Relaxed structures from a DFT study of Re on B's site in free-standing monolayer h-BN

They can include metastable forms and reference structures, such as a clean host or a free molecule. Learned potentials proposed many of the starting structures, and made any amorphous part.

A slab (B80N81Re, charge -1, net moment 3 μB), relaxed in HSE06:
162
Lattice="22.4557 0 0 -11.2278 19.4472 0 0 0 16" pbc="T T F"
B 9.979 0 6.939
B 12.477 0 6.94
N -1.247 7.921 6.944
N 1.247 7.921 6.946
B -4.989 8.642 6.946
B -2.494 8.64 6.926
B 0 8.639 6.92
B 2.494 8.64 6.929
N -4.99 10.084 6.922
N -2.495 10.083 6.887
N 0 10.082 6.876
N 2.495 10.083 6.891
N 4.99 10.084 6.927
B -6.238 10.807 6.949
B -3.743 10.804 6.897
B -1.247 10.802 6.87
B 1.248 10.802 6.872
B 3.743 10.804 6.901
N -3.743 12.245 6.888
N -1.248 12.244 6.853
N 1.248 12.244 6.855
N 3.743 12.245 6.892
B -4.992 12.967 6.927
B -2.496 12.965 6.869
B 0 12.965 6.851
B 2.496 12.965 6.872
B 4.992 12.967 6.932
N -4.991 14.406 6.943
N -2.495 14.406 6.873
N 0 14.405 6.852
N 2.496 14.406 6.877
N 4.991 14.406 6.949
B -3.745 15.127 6.916
B -1.248 15.126 6.867
B 1.249 15.126 6.869
B 3.745 15.127 6.92
N -3.743 16.566 6.938
N -1.248 16.566 6.883
N 1.248 16.566 6.884
N 3.743 16.566 6.942
B -2.498 17.287 6.92
B 0 17.287 6.892
B 2.498 17.287 6.922
N -2.495 18.727 6.946
N 0 18.727 6.915
N 2.495 18.727 6.948
B 7.482 -0.001 7.007
B 14.974 -0.001 7.009
N 7.483 1.441 7.031
N 9.979 1.441 6.962
N 12.476 1.441 6.962
N 14.973 1.441 7.032
B 8.728 2.16 6.998
B 11.228 2.16 6.966
B 13.727 2.16 6.998
N 8.732 3.602 7.005
N 11.228 3.602 6.979
N 13.724 3.601 7.005
B 7.48 4.32 7.033
B 9.979 4.321 6.99
B 12.477 4.321 6.989
B 14.975 4.32 7.032
N 4.988 5.76 7.04
N 7.484 5.762 7.01
N 9.98 5.763 6.99
N 12.476 5.763 6.989
N 14.972 5.762 7.007
N 17.468 5.76 7.037
B -3.739 6.479 7.015
B -1.246 6.477 7.024
B 1.246 6.477 7.026
B 3.739 6.479 7.018
B 6.234 6.48 7.006
B 8.731 6.483 6.994
B 11.228 6.484 6.989
B 13.725 6.483 6.992
B 16.222 6.48 7.003
N -3.742 7.922 6.953
N 3.742 7.922 6.957
N 6.237 7.923 6.972
N 8.732 7.925 6.987
N 11.228 7.925 6.994
N 13.723 7.925 6.985
N 16.219 7.923 6.968
B 4.989 8.642 6.951
B 7.484 8.645 6.977
B 9.98 8.647 6.998
B 12.476 8.647 6.997
B 14.972 8.645 6.974
N 7.486 10.086 6.977
N 9.98 10.087 7.018
N 12.475 10.087 7.017
N 14.97 10.086 6.972
B 6.238 10.807 6.954
B 8.734 10.811 7.014
B 11.228 10.813 7.045
B 13.722 10.811 7.011
N -6.238 12.246 6.957
N 6.238 12.246 6.962
N 13.722 12.249 7.048
B -7.487 12.971 7.022
B 7.487 12.971 7.027
B -6.241 15.13 7.024
B 6.241 15.129 7.03
B -4.994 17.287 7.016
B 4.994 17.287 7.021
N -4.988 18.727 7.049
B 6.229 2.158 7.108
B 16.227 2.158 7.109
N 6.236 3.601 7.089
N 16.219 3.601 7.088
B 4.982 4.316 7.113
B 17.473 4.316 7.112
N -2.495 5.762 7.06
N 0 5.762 7.075
N 2.495 5.762 7.062
N 8.734 12.249 7.052
N 11.228 12.249 7.104
B 9.982 12.978 7.128
B 12.474 12.978 7.126
N -7.485 14.406 7.065
N 7.485 14.407 7.071
N -6.236 16.566 7.07
N 6.236 16.566 7.075
N 4.988 18.727 7.053
N 4.99 1.441 7.209
N 17.466 1.441 7.212
N 3.742 3.6 7.215
N 18.714 3.6 7.215
B -2.491 4.319 7.187
B 0 4.318 7.226
B 2.491 4.318 7.188
N 9.981 14.41 7.23
N 12.475 14.41 7.227
B -8.733 15.132 7.196
B 8.733 15.133 7.2
B -7.486 17.287 7.224
B 7.486 17.287 7.229
B -6.239 19.445 7.176
B 6.239 19.445 7.18
B 3.731 2.153 7.333
B 18.725 2.153 7.335
N -1.252 3.611 7.295
N 1.252 3.61 7.295
B 11.228 15.147 7.347
N -8.725 16.559 7.303
N 8.725 16.559 7.308
N -7.468 18.725 7.284
N 7.468 18.725 7.289
N 2.506 1.444 7.569
N 19.95 1.444 7.573
B -1.24 2.182 7.595
B 1.24 2.18 7.594
N 11.228 16.562 7.578
B -9.955 17.285 7.615
B 9.956 17.286 7.619
B -8.705 19.428 7.605
B 8.705 19.428 7.61
N 0 1.571 7.916
N -9.844 18.66 7.952
N 9.843 18.66 7.958
Re 11.229 19.439 9.149

A slab (B80N81Re, charge -2, net moment 6 μB), relaxed in r2SCAN+rVV10:
162
Lattice="22.4948 0 0 -11.2474 19.4811 0 0 0 16" pbc="T T F"
N -2.498 10.102 6.837
N 0.002 10.102 6.837
B -3.748 10.823 6.844
B -1.248 10.823 6.826
B 1.251 10.823 6.839
N -3.748 12.266 6.838
N -1.248 12.267 6.813
N 1.252 12.267 6.827
B -2.498 12.988 6.827
B 0.002 12.988 6.82
N -2.498 14.431 6.839
N 0.002 14.432 6.828
B -1.249 15.153 6.841
B 9.997 -0.001 6.931
B 12.5 0 6.933
B 13.748 6.493 6.949
N -3.749 7.938 6.901
N -1.249 7.938 6.9
N 1.25 7.938 6.913
N 3.749 7.937 6.933
N 13.747 7.936 6.934
N 16.247 7.936 6.914
B -4.998 8.658 6.891
B -2.498 8.657 6.876
B 0.001 8.657 6.881
B 2.499 8.657 6.9
B 4.998 8.657 6.927
B 12.497 8.659 6.948
B 14.998 8.658 6.918
N -4.998 10.101 6.865
N 2.501 10.102 6.862
N 5 10.102 6.904
N 7.499 10.102 6.949
N 14.997 10.102 6.914
B -6.248 10.824 6.891
B 3.751 10.824 6.878
B 6.25 10.825 6.931
N -6.247 12.265 6.901
N 3.752 12.267 6.873
N 6.25 12.267 6.944
B -4.999 12.989 6.878
B 2.502 12.989 6.852
B 5.002 12.991 6.918
N -4.997 14.43 6.903
N 2.503 14.432 6.864
N 5.002 14.433 6.944
B -3.75 15.153 6.884
B 1.253 15.153 6.853
B 3.754 15.155 6.916
N -3.748 16.595 6.916
N -1.248 16.596 6.865
N 1.253 16.596 6.875
N 3.753 16.596 6.945
B -2.5 17.317 6.903
B 0.002 17.317 6.88
B 2.504 17.318 6.92
N -2.499 18.759 6.936
N 0.001 18.76 6.907
N 2.502 18.76 6.946
B 7.494 -0.002 7.001
B 15.002 0 7.01
N 7.494 1.442 7.028
N 9.996 1.442 6.953
N 12.498 1.443 6.952
N 15 1.443 7.025
B 8.742 2.162 6.99
B 11.247 2.163 6.953
B 13.751 2.163 6.984
N 8.745 3.606 6.994
N 11.247 3.607 6.96
N 13.748 3.607 6.98
B 7.492 4.325 7.022
B 9.995 4.327 6.971
B 12.498 4.327 6.962
B 15.001 4.327 7
N -2.501 5.778 7.019
N 0 5.777 7.043
N 2.499 5.774 7.04
N 4.996 5.769 7.026
N 7.496 5.77 6.993
N 9.996 5.771 6.964
N 12.497 5.771 6.954
N 14.997 5.771 6.965
N 17.497 5.771 6.993
B -3.747 6.494 6.969
B -1.249 6.493 6.985
B 1.248 6.491 6.996
B 3.746 6.491 6.998
B 6.243 6.49 6.988
B 8.745 6.492 6.97
B 11.247 6.493 6.955
B 16.25 6.491 6.955
N 6.247 7.935 6.95
N 8.747 7.936 6.958
N 11.247 7.936 6.953
B 7.497 8.658 6.951
B 9.997 8.659 6.961
N 9.998 10.102 6.978
N 12.497 10.102 6.964
B 8.749 10.827 6.981
B 11.248 10.827 6.998
B 13.747 10.826 6.955
N 8.75 12.268 7.022
N 13.747 12.267 6.993
B -7.497 12.989 6.969
B 7.501 12.992 7.007
N -7.494 14.425 7.021
B -6.249 15.153 6.988
B 6.253 15.156 7.03
N -6.245 16.592 7.046
B -5.001 17.316 7
B 5.005 17.318 7.031
N -4.997 18.758 7.043
B 6.237 2.159 7.107
B 16.255 2.162 7.095
N 6.245 3.605 7.084
N 16.247 3.608 7.06
B 4.989 4.321 7.105
B 17.503 4.325 7.077
N 11.248 12.266 7.058
B 10 12.995 7.093
B 12.497 12.995 7.076
N 7.5 14.431 7.061
N 6.251 16.596 7.088
N 5 18.76 7.063
B 17.5 0 7.19
N 4.994 1.441 7.21
N 17.497 1.445 7.204
N 3.745 3.604 7.209
N 18.745 3.609 7.183
B -2.499 4.335 7.156
B -0.002 4.332 7.204
B 2.494 4.328 7.172
N 10 14.43 7.202
N 12.499 14.429 7.182
B -8.743 15.149 7.157
B 8.75 15.154 7.188
B -7.496 17.313 7.207
B 7.502 17.318 7.245
B -6.252 19.476 7.175
B 3.731 2.154 7.33
B 18.758 2.161 7.314
N -1.26 3.632 7.274
N 1.253 3.623 7.278
B 11.251 15.163 7.311
N -8.732 16.574 7.277
N 8.743 16.585 7.311
N -7.484 18.754 7.281
N 7.488 18.76 7.313
N 11.252 16.581 7.549
N 2.5 1.444 7.564
N 19.986 1.454 7.553
B -1.244 2.207 7.596
B 1.232 2.191 7.593
B -9.959 17.3 7.595
B 9.981 17.297 7.617
B -8.734 19.454 7.593
B 8.723 19.476 7.618
N -0.012 1.599 7.912
N -9.869 18.671 7.913
N 9.865 18.682 7.961
Re 11.193 19.449 9.187

A slab (B80N81Re, charge -2, net moment 2 μB), relaxed in HSE06:
162
Lattice="22.4557 0 0 -11.2278 19.4472 0 0 0 16" pbc="T T F"
N -1.247 12.245 6.842
B 0.001 12.965 6.847
N -3.742 7.922 6.935
N -1.247 7.922 6.932
N 1.248 7.922 6.946
B -4.99 8.641 6.926
B -2.494 8.64 6.909
B 0 8.64 6.913
B 2.495 8.64 6.933
N -4.99 10.083 6.898
N -2.495 10.083 6.869
N 0.001 10.083 6.868
N 2.496 10.083 6.892
N 4.991 10.084 6.934
N 14.97 10.085 6.948
B -6.239 10.805 6.923
B -3.743 10.803 6.875
B -1.247 10.803 6.857
B 1.249 10.803 6.869
B 3.744 10.804 6.906
N -6.238 12.245 6.93
N -3.743 12.245 6.867
N 1.249 12.245 6.854
N 3.744 12.245 6.897
B -4.992 12.967 6.905
B -2.496 12.965 6.855
B 2.498 12.966 6.876
B 4.993 12.967 6.939
N -4.991 14.406 6.926
N -2.495 14.406 6.865
N 0.001 14.406 6.853
N 2.497 14.406 6.884
B -3.745 15.128 6.909
B -1.248 15.127 6.867
B 1.25 15.127 6.876
B 3.747 15.128 6.932
N -3.743 16.567 6.941
N -1.247 16.567 6.89
N 1.249 16.567 6.897
B -2.498 17.288 6.929
B 0.001 17.288 6.905
B 2.499 17.288 6.94
N 0 18.727 6.934
B 7.48 -0.001 7.028
B 9.978 0 6.959
B 12.477 0 6.96
B 14.976 0 7.031
N 9.979 1.44 6.984
N 12.477 1.44 6.983
B 8.727 2.159 7.021
B 11.227 2.16 6.986
B 13.727 2.16 7.015
N 8.73 3.6 7.027
N 11.227 3.6 6.996
N 13.724 3.6 7.017
B 9.978 4.32 7.007
B 12.476 4.32 7
B 14.974 4.319 7.037
N -2.496 5.764 7.049
N 7.483 5.76 7.027
N 9.979 5.761 7.002
N 12.475 5.761 6.994
N 14.972 5.761 7.004
N 17.467 5.76 7.029
B -3.741 6.479 7.002
B -1.246 6.478 7.016
B 1.246 6.478 7.03
B 3.739 6.478 7.031
B 6.233 6.478 7.022
B 8.73 6.481 7.006
B 11.227 6.482 6.994
B 13.724 6.481 6.988
B 16.221 6.479 6.993
N 3.742 7.922 6.966
N 6.236 7.921 6.984
N 8.732 7.923 6.994
N 11.227 7.923 6.992
N 13.723 7.923 6.974
N 16.219 7.922 6.951
B 4.99 8.641 6.96
B 7.485 8.643 6.984
B 9.98 8.644 6.997
B 12.475 8.644 6.986
B 14.97 8.643 6.955
N 7.486 10.085 6.98
N 9.98 10.085 7.012
N 12.475 10.085 7
B 6.239 10.805 6.959
B 8.734 10.808 7.011
B 11.228 10.808 7.032
B 13.722 10.808 6.988
N 6.239 12.246 6.966
N 8.734 12.247 7.046
N 13.722 12.247 7.022
B -7.487 12.968 6.996
B 7.488 12.969 7.027
N -7.484 14.404 7.041
N 4.992 14.407 6.958
B -6.241 15.129 7.009
B 6.243 15.13 7.038
N 3.745 16.567 6.959
B -4.995 17.288 7.024
B 4.996 17.288 7.04
N -2.496 18.727 6.963
N 2.497 18.727 6.968
N 7.481 1.439 7.056
N 14.974 1.44 7.051
B 6.226 2.156 7.133
B 16.227 2.158 7.123
N 6.234 3.599 7.112
N 16.22 3.601 7.095
B 4.981 4.314 7.134
B 7.479 4.318 7.054
B 17.472 4.316 7.112
N 0 5.763 7.075
N 2.494 5.762 7.073
N 4.987 5.759 7.058
N 11.228 12.246 7.088
B 9.983 12.974 7.117
B 12.474 12.973 7.105
N 7.486 14.406 7.073
N -6.237 16.565 7.068
N 6.239 16.567 7.089
N -4.991 18.726 7.069
N 4.991 18.727 7.076
B 17.471 -0.001 7.201
N 4.986 1.439 7.233
N 17.468 1.441 7.227
N 3.739 3.598 7.235
N 18.714 3.601 7.217
B -2.493 4.322 7.183
B 0 4.321 7.234
B 2.49 4.318 7.205
N 9.982 14.407 7.221
N 12.476 14.406 7.21
B -8.731 15.127 7.175
B 8.735 15.131 7.197
B -7.486 17.287 7.227
B 7.49 17.289 7.239
B -6.243 19.444 7.201
B 18.726 2.155 7.345
N -1.254 3.617 7.296
N 1.25 3.612 7.314
B 11.23 15.139 7.339
N -8.722 16.552 7.289
N 8.728 16.558 7.306
N -7.474 18.723 7.309
N 7.476 18.727 7.308
B 3.725 2.15 7.353
N 2.499 1.442 7.584
N 19.953 1.449 7.585
B -1.245 2.196 7.621
B 1.236 2.184 7.628
N 11.232 16.555 7.58
B -9.948 17.271 7.616
B 9.96 17.283 7.605
B -8.718 19.425 7.625
B 8.72 19.431 7.608
N 9.869 18.662 7.927
N -0.01 1.595 7.97
N -9.85 18.64 7.968
Re 0.01 0.003 9.158

A slab (B80N81Re, net moment 2 μB), relaxed in HSE06:
162
Lattice="22.4557 0 0 -11.2278 19.4472 0 0 0 16" pbc="T T F"
N -2.496 10.083 6.949
N 0 10.082 6.938
N 2.495 10.083 6.945
B -1.248 10.803 6.931
B 1.248 10.803 6.929
N -3.744 12.244 6.949
N -1.248 12.244 6.915
N 1.247 12.244 6.913
N 3.743 12.244 6.944
B -2.496 12.965 6.931
B 0 12.964 6.91
B 2.495 12.964 6.928
N -2.496 14.406 6.937
N 0 14.405 6.912
N 2.495 14.405 6.935
B -1.248 15.126 6.928
B 1.247 15.126 6.927
N -1.248 16.567 6.943
N 1.248 16.567 6.943
B 0 17.287 6.949
B 9.981 0.001 6.993
B 12.475 0.001 6.993
N 9.98 1.441 7.012
N 12.477 1.441 7.011
B 8.731 2.161 7.05
B 11.228 2.161 7.012
B 13.725 2.161 7.048
N 11.228 3.602 7.02
B 9.98 4.322 7.03
B 12.477 4.321 7.029
N 9.981 5.762 7.026
N 12.476 5.762 7.026
B 8.733 6.482 7.031
B 11.229 6.483 7.024
B 13.724 6.482 7.032
N -3.743 7.922 7.014
N -1.248 7.922 7.012
N 1.248 7.922 7.011
N 3.744 7.923 7.01
N 6.238 7.922 7.014
N 8.733 7.923 7.022
N 11.228 7.924 7.027
N 13.723 7.923 7.024
N 16.218 7.921 7.019
B -4.99 8.642 7.001
B -2.495 8.642 6.989
B 0 8.642 6.984
B 2.496 8.642 6.985
B 4.991 8.643 6.996
B 7.486 8.643 7.014
B 9.981 8.644 7.031
B 12.476 8.644 7.032
B 14.971 8.643 7.018
N -4.991 10.083 6.978
N 4.991 10.083 6.972
N 7.487 10.084 7.014
N 14.969 10.085 7.019
B -6.238 10.804 7.001
B -3.743 10.803 6.956
B 3.743 10.803 6.951
B 6.238 10.804 6.995
N -6.239 12.245 7.014
N 6.238 12.244 7.008
B -4.991 12.965 6.988
B 4.991 12.964 6.984
N -4.991 14.406 7.011
N 4.99 14.405 7.008
B -3.744 15.126 6.983
B 3.743 15.126 6.981
N -3.743 16.567 7.008
N 3.742 16.566 7.007
B -2.496 17.287 6.983
B 2.495 17.287 6.982
N -2.495 18.728 7.007
N 0 18.728 6.97
N 2.495 18.727 7.006
B 7.487 0.001 7.074
B 14.969 0 7.072
N 7.483 1.441 7.094
N 14.973 1.441 7.091
N 6.238 3.601 7.149
N 8.732 3.602 7.051
N 13.725 3.601 7.05
N 16.22 3.6 7.145
B 7.485 4.321 7.081
B 14.973 4.32 7.08
N -2.496 5.764 7.134
N 2.498 5.766 7.132
N 4.99 5.76 7.096
N 7.485 5.762 7.052
N 14.972 5.761 7.053
N 17.467 5.759 7.097
B -3.743 6.482 7.079
B -1.248 6.483 7.099
B 1.248 6.483 7.098
B 3.745 6.484 7.076
B 6.237 6.481 7.051
B 16.22 6.48 7.053
N 9.981 10.085 7.052
N 12.475 10.085 7.054
B 8.734 10.806 7.05
B 11.228 10.806 7.081
B 13.722 10.807 7.054
N 8.734 12.247 7.094
N 11.228 12.247 7.146
N 13.721 12.248 7.097
B -7.486 12.964 7.078
B 7.485 12.963 7.074
N -7.484 14.403 7.133
N 7.483 14.401 7.13
B -6.237 15.125 7.098
B 6.236 15.124 7.096
B -4.989 17.286 7.095
B 4.988 17.286 7.095
N -4.985 18.728 7.13
N 4.985 18.727 7.128
B 6.236 2.161 7.177
B 16.222 2.16 7.171
B 4.989 4.319 7.178
B 17.469 4.318 7.173
N 0 5.765 7.159
B 9.981 12.968 7.173
B 12.473 12.969 7.174
N -6.235 16.565 7.157
N 6.233 16.564 7.158
B 5.004 0 7.27
B 17.453 -0.001 7.266
N 4.99 1.442 7.298
N 17.467 1.44 7.288
N 3.744 3.601 7.298
N 18.714 3.598 7.29
B -2.499 4.329 7.269
B 0 4.334 7.328
B 2.502 4.333 7.272
N 9.981 14.406 7.29
N 12.473 14.408 7.29
B -8.728 15.118 7.268
B 8.726 15.116 7.268
B -7.475 17.281 7.327
B 7.472 17.279 7.33
B 3.742 2.16 7.426
B 18.717 2.157 7.412
N -1.255 3.621 7.404
N 1.259 3.627 7.408
B 11.226 15.131 7.413
N -8.719 16.549 7.403
N 8.715 16.545 7.407
N -7.457 18.723 7.406
N 7.458 18.722 7.406
N 2.505 1.446 7.693
N 19.953 1.441 7.672
B -1.26 2.212 7.716
B 1.266 2.225 7.737
N 11.224 16.56 7.672
B 9.934 17.244 7.732
B -9.942 17.25 7.716
B -8.668 19.431 7.737
B 8.673 19.428 7.732
N 0.003 1.639 8.093
N -9.806 18.63 8.094
N 9.805 18.626 8.116
Re 0.008 0.005 9.09

A slab (B80N81Re, charge -1, net moment 1 μB), relaxed in HSE06:
162
Lattice="22.4557 0 0 -11.2278 19.4472 0 0 0 16" pbc="T T F"
Re -11.228 19.444 6.831
N -9.776 18.61 7.807
N 9.778 18.611 7.815
N 0 1.654 7.862
B -9.926 17.256 8.218
B 9.926 17.256 8.222
B -8.684 19.419 8.23
B 8.685 19.42 8.235
N 2.502 1.444 8.311
N 19.953 1.445 8.314
B -1.247 2.214 8.255
B 1.247 2.214 8.253
N 11.228 16.563 8.292
B 3.725 2.15 8.586
B 18.73 2.151 8.588
N -1.256 3.624 8.627
N 1.256 3.624 8.627
B 11.228 15.148 8.575
N -8.713 16.546 8.602
N 8.713 16.547 8.607
N -7.457 18.721 8.598
N 7.458 18.721 8.602
N 4.988 1.44 8.719
N 17.468 1.44 8.721
N 3.74 3.598 8.729
N 18.715 3.599 8.73
B 0 4.326 8.712
N 9.982 14.411 8.718
N 12.474 14.411 8.716
B -8.727 15.126 8.748
B -7.477 17.283 8.687
B 7.477 17.284 8.692
B -6.234 19.444 8.745
B 6.234 19.444 8.748
B 6.227 2.156 8.841
B 16.229 2.157 8.843
B -2.494 4.325 8.764
B 2.494 4.325 8.764
B 4.981 4.314 8.847
B 17.475 4.314 8.848
B 9.983 12.979 8.842
B 12.473 12.979 8.841
B 8.728 15.126 8.752
N 7.481 1.44 8.931
N 14.974 1.44 8.932
N 6.235 3.6 8.871
N 16.22 3.6 8.873
B 7.479 4.318 8.938
B 14.976 4.318 8.939
N -2.496 5.765 8.918
N 0 5.765 8.901
N 2.496 5.765 8.918
N 4.988 5.759 8.939
N 17.468 5.759 8.939
B 11.228 10.812 8.937
N 11.228 12.249 8.869
N 13.721 12.25 8.933
N 8.735 12.25 8.934
N -7.483 14.403 8.908
N 7.483 14.404 8.911
B -6.239 15.128 8.95
N -6.233 16.564 8.883
N 6.233 16.564 8.886
B -4.992 17.287 8.947
B 4.992 17.287 8.95
N -4.986 18.726 8.903
N 4.986 18.726 8.906
B 7.482 -0.001 8.959
B 9.979 0 9.046
B 12.477 0 9.046
B 14.973 -0.001 8.961
N 9.979 1.441 9.018
N 12.477 1.441 9.018
B 8.727 2.159 8.974
B 11.228 2.16 9.014
B 13.728 2.159 8.975
N 8.731 3.601 8.968
N 11.228 3.601 9
N 13.725 3.601 8.969
B 9.978 4.32 8.988
B 12.477 4.32 8.989
N 7.484 5.761 8.971
N 9.98 5.762 8.992
N 12.476 5.762 8.992
N 14.972 5.761 8.971
B -3.74 6.48 8.97
B -1.247 6.479 8.962
B 1.246 6.479 8.962
B 3.74 6.48 8.97
B 6.233 6.479 8.979
B 8.73 6.482 8.99
B 11.228 6.483 8.994
B 13.725 6.482 8.99
B 16.223 6.479 8.979
N -3.743 7.922 9.046
N 3.743 7.922 9.046
N 6.237 7.922 9.024
N 8.732 7.924 9.002
N 11.228 7.925 8.992
N 13.723 7.924 9.002
N 16.219 7.922 9.023
B 7.484 8.645 9.018
B 9.98 8.647 8.99
B 12.476 8.647 8.99
B 14.971 8.645 9.017
N 7.486 10.086 9.022
N 9.981 10.087 8.969
N 12.475 10.087 8.969
N 14.969 10.086 9.021
B 8.734 10.811 8.977
B 13.722 10.811 8.976
N -6.238 12.245 9.041
N 6.238 12.245 9.043
B -7.486 12.969 8.963
B 7.486 12.969 8.965
B 6.239 15.128 8.952
N -3.742 16.566 9.048
N -2.495 18.727 9.037
N 2.495 18.727 9.038
N -1.248 7.922 9.059
N 1.248 7.922 9.059
B -4.989 8.642 9.052
B -2.494 8.64 9.08
B 0 8.64 9.089
B 2.494 8.64 9.08
B 4.989 8.642 9.053
N -4.991 10.084 9.082
N -2.495 10.083 9.126
N 0 10.082 9.142
N 2.495 10.083 9.127
N 4.991 10.084 9.083
B -6.238 10.806 9.05
B -3.743 10.804 9.114
B -1.248 10.802 9.148
B 1.248 10.802 9.148
B 3.743 10.804 9.114
B 6.238 10.806 9.051
N -3.743 12.245 9.124
N 3.743 12.245 9.125
B -4.992 12.967 9.075
B -2.496 12.965 9.145
B 2.496 12.965 9.146
B 4.992 12.967 9.077
N -4.99 14.406 9.051
N -2.495 14.406 9.136
N 2.496 14.406 9.137
N 4.99 14.406 9.053
B -3.745 15.127 9.081
B -1.248 15.126 9.143
B 1.249 15.126 9.144
B 3.745 15.127 9.083
N -1.248 16.567 9.12
N 1.248 16.567 9.121
N 3.742 16.566 9.05
B -2.497 17.287 9.071
B 0 17.287 9.109
B 2.497 17.287 9.073
N 0 18.728 9.077
N -1.248 12.244 9.167
N 1.248 12.244 9.167
B 0 12.965 9.169
N 0 14.406 9.165

A slab (B80N81Re, charge +1, net moment 3 μB), relaxed in rev-vdW-DF2:
162
Lattice="22.5838 0 0 -11.2919 19.5581 0 0 0 16" pbc="T T F"
N 12.546 5.795 7.039
B 11.292 6.519 7.041
B 13.799 6.519 7.034
N 11.292 7.968 7.038
N 13.8 7.968 7.022
N 16.309 7.967 7.026
B 12.546 8.691 7.033
B 15.054 8.691 7.02
B 17.562 8.693 7.03
N -5.02 10.14 7.021
N -2.51 10.14 7.038
N 15.054 10.141 7.025
B -3.765 10.865 7.029
B -1.255 10.866 7.042
B 16.309 10.863 7.029
N -3.765 12.314 7.036
N -1.255 12.314 7.037
B -2.51 13.038 7.041
B 0 13.038 7.045
B 10.039 0.002 7.087
B 12.544 0.002 7.074
B 15.047 0.003 7.132
N 10.037 1.45 7.088
N 12.546 1.45 7.07
N 15.056 1.45 7.131
B 8.785 2.176 7.118
B 11.292 2.175 7.07
B 13.798 2.176 7.087
N 8.783 3.623 7.107
N 11.292 3.623 7.06
N 13.801 3.623 7.072
B 7.532 4.349 7.136
B 10.038 4.348 7.072
B 12.545 4.348 7.053
B 15.052 4.348 7.089
N 7.529 5.795 7.107
N 10.037 5.795 7.057
N 15.055 5.794 7.055
N 17.564 5.793 7.108
B 6.277 6.52 7.118
B 8.784 6.52 7.071
B 16.307 6.52 7.058
B 18.813 6.525 7.11
N -3.766 7.968 7.058
N -1.256 7.968 7.099
N 1.255 7.968 7.117
N 3.766 7.969 7.109
N 6.274 7.967 7.088
N 8.783 7.967 7.059
B -2.512 8.694 7.062
B 0 8.695 7.089
B 2.512 8.694 7.096
B 5.022 8.693 7.087
B 7.53 8.691 7.07
B 10.038 8.691 7.052
N 0 10.14 7.057
N 2.51 10.141 7.069
N 5.019 10.14 7.072
N 7.529 10.14 7.07
N 10.038 10.141 7.071
N 12.546 10.141 7.052
B 1.255 10.866 7.057
B 3.765 10.865 7.067
B 6.274 10.862 7.074
B 8.783 10.862 7.086
B 11.292 10.861 7.086
B 13.8 10.863 7.055
N -6.274 12.313 7.056
N 1.255 12.314 7.05
N 3.764 12.314 7.066
N 6.273 12.312 7.088
N 8.784 12.313 7.129
N 11.292 12.313 7.149
N 13.799 12.314 7.104
B -5.018 13.036 7.06
B 2.509 13.038 7.059
B 5.017 13.035 7.084
B 7.526 13.03 7.131
B 15.057 13.03 7.107
N -5.019 14.487 7.097
N -2.51 14.488 7.056
N 0 14.488 7.05
N 2.509 14.487 7.065
N 5.018 14.486 7.106
B -3.762 15.211 7.087
B -1.254 15.212 7.056
B 1.254 15.212 7.059
B 3.761 15.21 7.091
N -3.763 16.661 7.115
N -1.255 16.661 7.068
N 1.254 16.661 7.065
N 3.763 16.661 7.106
B -2.506 17.386 7.095
B 0 17.386 7.066
B 2.506 17.386 7.084
N -2.508 18.835 7.108
N 0 18.835 7.071
N 2.507 18.835 7.088
B 7.537 0.003 7.159
N 7.528 1.451 7.167
B 6.28 2.178 7.233
B 16.304 2.177 7.192
N 6.275 3.623 7.204
N 16.309 3.622 7.153
B 5.026 4.35 7.234
B 17.558 4.349 7.181
N -2.514 5.8 7.18
N 0 5.8 7.241
N 2.514 5.801 7.216
N 5.02 5.794 7.167
B -1.258 6.527 7.171
B 1.258 6.527 7.189
B 3.771 6.525 7.16
B 10.038 13.031 7.189
B 12.546 13.031 7.178
N -7.526 14.481 7.177
N 7.525 14.48 7.189
B -6.269 15.205 7.168
B 6.268 15.205 7.173
N -6.269 16.658 7.238
N 6.268 16.658 7.23
B -5.01 17.384 7.187
B 5.01 17.384 7.173
N -5.011 18.835 7.214
N 5.011 18.834 7.19
B 5.045 0.003 7.333
B 17.539 0.003 7.306
N 5.021 1.451 7.345
N 17.562 1.451 7.308
N 3.767 3.623 7.345
N 18.816 3.622 7.302
B 2.525 4.367 7.334
B 20.058 4.366 7.301
N 10.038 14.484 7.305
N 12.545 14.485 7.298
B 8.773 15.187 7.304
B 13.81 15.188 7.298
B 18.805 2.181 7.417
B -0.001 4.371 7.392
B 11.291 15.195 7.414
N -8.765 16.636 7.447
N 8.764 16.636 7.444
B -7.507 17.372 7.39
B 7.506 17.372 7.379
N 7.498 18.83 7.445
B 3.778 2.181 7.452
N -1.267 3.649 7.45
N 1.266 3.65 7.467
N -7.498 18.829 7.466
N 2.517 1.453 7.692
N 20.064 1.454 7.669
B -1.296 2.246 7.724
B 1.293 2.246 7.738
N 11.291 16.649 7.666
B -9.995 17.312 7.722
B 9.993 17.313 7.718
B -8.7 19.555 7.737
B 8.698 19.556 7.719
N -0.003 1.644 8.083
N -9.869 18.733 8.081
N 9.866 18.735 8.073
Re 11.288 19.555 8.98
